Relaxed crystal structures

Sc2Tc3Ru (R-3m), relaxed in r2SCAN:
{"group": "R-3m", "cell": {"a": 5.1, "c": 13.307}, "sites": [["Sc", "6c", 0, 0, 0.3745], ["Tc", "9d", 0.5, 0, 0.5], ["Ru", "3a", 0, 0, 0]]}

ScIr2 (Fd-3m), relaxed in r2SCAN:
{"group": "Fd-3m", "origin": 2, "cell": {"a": 7.366}, "sites": [["Sc", "8a", 0.125, 0.125, 0.125], ["Ir", "16d", 0.5, 0.5, 0.5]]}
